Relaxed structures: Fm-3m Ir(111) on R-3m B6P(10-11)

12 cells of Ir(111) on 3 of B6P(10-11), with [10-1] along [1-10-1]; the film is strained by +4.6% and −3.5% in the plane and −0.2% along its normal. The learned potential PET-MAD placed the film on the substrate, for up to three pairs of terminations. DFT then relaxed up to 6 Å on each side of the interface, with the rest of the substrate held and the rest of the film rigid, and the same atoms of each slab alone.

The interface (B144Ir72P24), relaxed in r2SCAN+rVV10:
240
Lattice="5.2341 0 0 0.2464 14.7149 0 0 0 44.8" pbc="T T F"
P 1.048 4.36 6.981
P 2.875 9.265 6.981
P 4.702 14.17 6.981
B 2.199 1.526 7.827
B 3.554 2.469 7.771
B 4.026 6.431 7.827
B 0.147 7.374 7.771
B 0.619 11.336 7.827
B 1.974 12.279 7.771
B 3.708 0.77 8.179
B 2.019 3.204 8.18
B 0.3 5.675 8.179
B 3.846 8.109 8.18
B 2.127 10.58 8.179
B 0.438 13.014 8.18
B 2.183 0.376 9.125
B 1.116 1.918 9.124
B 4.657 2.037 9.052
B 3.535 3.653 9.053
B 4.01 5.281 9.125
B 2.943 6.823 9.124
B 1.25 6.941 9.052
B 5.362 8.558 9.053
B 0.602 10.186 9.125
B 4.769 11.728 9.124
B 3.077 11.846 9.052
B 1.955 13.463 9.053
B 3.676 0.843 9.958
B 2.073 3.152 9.959
B 0.269 5.748 9.958
B 3.9 8.057 9.959
B 2.096 10.653 9.958
B 0.493 12.962 9.959
B 3.642 2.53 10.422
B 0.235 7.434 10.422
B 2.062 12.339 10.422
B 2.183 1.517 10.606
B 4.01 6.422 10.606
B 0.603 11.327 10.606
P 1.09 4.393 11.012
P 2.917 9.298 11.012
P 4.743 14.203 11.012
P 4.639 3.222 11.898
P 1.231 8.127 11.898
P 3.058 13.032 11.898
B 1.724 1.198 12.27
B 3.551 6.103 12.27
B 5.378 11.008 12.27
B 0.253 0.176 12.478
B 2.08 5.081 12.478
B 3.907 9.986 12.478
B 0.229 1.857 12.946
B 3.647 4.471 12.946
B 2.055 6.762 12.946
B 0.24 9.376 12.946
B 3.882 11.667 12.946
B 2.066 14.281 12.946
B 2.794 0.799 13.757
B 1.724 2.339 13.757
B 4.621 5.704 13.757
B 3.551 7.244 13.757
B 1.214 10.609 13.757
B 5.378 12.149 13.757
B 4.513 0.641 13.879
B 2.176 4.006 13.879
B 1.106 5.546 13.879
B 4.003 8.911 13.879
B 2.933 10.451 13.879
B 0.595 13.816 13.879
B 0.253 1.874 14.691
B 3.671 4.488 14.691
B 2.08 6.779 14.691
B 0.264 9.393 14.691
B 3.907 11.684 14.691
B 2.091 14.298 14.691
B 1.82 1.264 15.159
B 3.647 6.169 15.159
B 0.24 11.074 15.159
B 0.349 0.242 15.367
B 2.176 5.147 15.367
B 4.003 10.052 15.367
P 4.496 3.123 15.739
P 1.088 8.028 15.739
P 2.915 12.933 15.739
P 2.812 1.953 16.636
P 4.639 6.858 16.636
P 1.231 11.763 16.636
B 1.724 4.834 17.008
B 3.551 9.739 17.008
B 5.378 14.644 17.008
B 0.253 3.812 17.216
B 2.08 8.717 17.216
B 3.907 13.622 17.216
B 3.636 0.588 17.684
B 1.82 3.202 17.684
B 0.229 5.493 17.684
B 3.647 8.107 17.684
B 2.055 10.398 17.684
B 0.24 13.012 17.684
B 5.131 1.07 18.495
B 2.794 4.435 18.495
B 1.724 5.975 18.495
B 4.621 9.34 18.495
B 3.551 10.88 18.495
B 1.214 14.245 18.495
B 0.349 2.737 18.617
B 4.513 4.277 18.617
B 2.176 7.642 18.617
B 1.106 9.182 18.617
B 4.003 12.547 18.617
B 2.933 14.087 18.617
B 3.66 0.605 19.429
B 1.845 3.219 19.429
B 0.253 5.51 19.429
B 3.671 8.124 19.429
B 2.08 10.415 19.429
B 0.264 13.029 19.429
B 1.82 4.9 19.897
B 3.647 9.805 19.897
B 5.474 14.71 19.897
B 0.349 3.878 20.105
B 2.176 8.783 20.105
B 4.003 13.688 20.105
P 2.671 1.857 20.469
P 4.5 6.76 20.479
P 1.084 11.661 20.467
P 0.986 0.686 21.367
P 2.814 5.591 21.382
P 4.635 10.491 21.383
B 5.137 3.562 21.749
B 1.719 8.472 21.767
B 3.544 13.37 21.753
B 3.655 2.543 21.944
B 2.062 12.351 21.937
B 0.256 7.443 21.962
B 5.227 1.937 22.403
B 3.646 4.218 22.414
B 1.825 6.843 22.435
B 0.227 9.123 22.436
B 3.633 11.748 22.414
B 2.05 14.028 22.401
B 5.163 4.679 23.247
B 3.742 1.45 23.329
B 0.967 3.171 23.265
B 0.37 6.338 23.339
B 2.776 8.088 23.281
B 1.706 9.601 23.276
B 2.133 11.263 23.32
B 1.061 12.814 23.332
B 4.588 12.982 23.285
B 3.547 14.493 23.261
B 2.676 3.003 23.351
B 4.5 7.905 23.351
B 5.242 1.942 24.124
B 3.689 4.221 24.141
B 3.618 11.761 24.143
B 2.06 14.043 24.122
B 1.833 6.865 24.202
B 0.251 9.119 24.206
B 5.22 3.626 24.712
B 2.082 12.358 24.749
B 3.539 13.412 24.729
B 3.761 2.57 24.763
B 0.247 7.416 24.807
B 1.844 8.562 24.769
P 0.923 0.646 25.136
P 3.039 5.707 25.156
P 4.292 10.28 25.16
Ir 4.371 6.777 26.634
Ir 2.93 9.191 26.611
Ir 0.339 4.23 26.777
Ir 1.783 11.753 26.826
Ir 3.183 14.071 26.83
Ir 1.631 1.819 26.936
Ir 4.171 1.917 26.856
Ir 2.9 4.241 26.932
Ir 1.692 6.715 26.902
Ir 0.374 9.198 26.89
Ir 4.428 11.719 26.934
Ir 0.503 14.148 26.934
Ir 4.283 5.145 29.049
Ir 3.013 7.612 29.027
Ir 1.742 10.059 29.027
Ir 1.577 0.24 29.101
Ir 4.191 0.254 29.097
Ir 0.325 2.705 29.069
Ir 2.959 2.677 29.131
Ir 1.663 5.165 29.067
Ir 0.389 7.609 29.07
Ir 4.361 10.054 29.07
Ir 0.498 12.52 29.109
Ir 3.094 12.502 29.08
Ir 0.269 1.128 31.284
Ir 2.886 1.086 31.296
Ir 1.638 3.568 31.263
Ir 4.257 3.586 31.297
Ir 0.369 6.013 31.252
Ir 2.99 6.026 31.277
Ir 1.718 8.462 31.27
Ir 4.326 8.461 31.251
Ir 0.445 10.892 31.283
Ir 3.055 10.91 31.25
Ir 1.794 13.379 31.29
Ir 4.412 13.353 31.289
Ir 1.598 1.955 33.491
Ir 4.215 1.955 33.491
Ir 0.33 4.408 33.491
Ir 2.947 4.408 33.491
Ir 1.68 6.86 33.491
Ir 4.297 6.86 33.491
Ir 0.412 9.313 33.491
Ir 3.03 9.313 33.491
Ir 1.762 11.765 33.491
Ir 4.379 11.765 33.491
Ir 0.495 14.218 33.491
Ir 3.112 14.218 33.491
Ir 1.561 0.355 35.682
Ir 4.178 0.355 35.682
Ir 0.293 2.807 35.682
Ir 2.91 2.807 35.682
Ir 1.643 5.26 35.682
Ir 4.26 5.26 35.682
Ir 0.376 7.712 35.682
Ir 2.993 7.712 35.682
Ir 1.725 10.165 35.682
Ir 4.342 10.165 35.682
Ir 0.458 12.617 35.682
Ir 3.075 12.617 35.682
Ir 0.257 1.21 37.834
Ir 2.874 1.21 37.834
Ir 1.606 3.663 37.834
Ir 4.223 3.663 37.834
Ir 0.339 6.115 37.834
Ir 2.956 6.115 37.834
Ir 1.688 8.567 37.834
Ir 4.305 8.567 37.834
Ir 0.421 11.02 37.834
Ir 3.038 11.02 37.834
Ir 1.77 13.472 37.834
Ir 4.387 13.472 37.834

The strained slab of Fm-3m Ir(111) alone (Ir72), relaxed in r2SCAN+rVV10:
72
Lattice="5.2341 0 0 0.2464 14.7149 0 0 0 24" pbc="T T F"
Ir 1.604 1.803 6.535
Ir 4.221 1.803 6.535
Ir 0.337 4.255 6.535
Ir 2.954 4.255 6.535
Ir 1.687 6.708 6.535
Ir 4.304 6.708 6.535
Ir 0.419 9.16 6.535
Ir 3.036 9.16 6.535
Ir 1.769 11.613 6.535
Ir 4.386 11.613 6.535
Ir 0.501 14.065 6.535
Ir 3.118 14.065 6.535
Ir 1.576 0.228 8.694
Ir 4.193 0.228 8.694
Ir 0.308 2.681 8.694
Ir 2.925 2.681 8.694
Ir 1.658 5.133 8.694
Ir 4.275 5.133 8.694
Ir 0.39 7.586 8.694
Ir 3.007 7.586 8.694
Ir 1.74 10.038 8.694
Ir 4.357 10.038 8.694
Ir 0.472 12.491 8.694
Ir 3.09 12.491 8.694
Ir 0.273 1.083 10.891
Ir 2.89 1.083 10.891
Ir 1.623 3.535 10.891
Ir 4.24 3.535 10.891
Ir 0.355 5.988 10.891
Ir 2.972 5.988 10.891
Ir 1.705 8.44 10.891
Ir 4.322 8.44 10.891
Ir 0.437 10.892 10.891
Ir 3.054 10.892 10.891
Ir 1.787 13.345 10.891
Ir 4.404 13.345 10.891
Ir 1.588 1.916 13.113
Ir 4.205 1.916 13.113
Ir 0.321 4.368 13.113
Ir 2.938 4.368 13.113
Ir 1.67 6.821 13.113
Ir 4.287 6.821 13.113
Ir 0.403 9.273 13.113
Ir 3.02 9.273 13.113
Ir 1.752 11.726 13.113
Ir 4.37 11.726 13.113
Ir 0.485 14.178 13.113
Ir 3.102 14.178 13.113
Ir 1.551 0.315 15.304
Ir 4.168 0.315 15.304
Ir 0.284 2.768 15.304
Ir 2.901 2.768 15.304
Ir 1.633 5.22 15.304
Ir 4.251 5.22 15.304
Ir 0.366 7.673 15.304
Ir 2.983 7.673 15.304
Ir 1.716 10.125 15.304
Ir 4.333 10.125 15.304
Ir 0.448 12.578 15.304
Ir 3.065 12.578 15.304
Ir 0.247 1.171 17.456
Ir 2.864 1.171 17.456
Ir 1.597 3.623 17.456
Ir 4.214 3.623 17.456
Ir 0.329 6.076 17.456
Ir 2.946 6.076 17.456
Ir 1.679 8.528 17.456
Ir 4.296 8.528 17.456
Ir 0.411 10.98 17.456
Ir 3.028 10.98 17.456
Ir 1.761 13.433 17.456
Ir 4.378 13.433 17.456
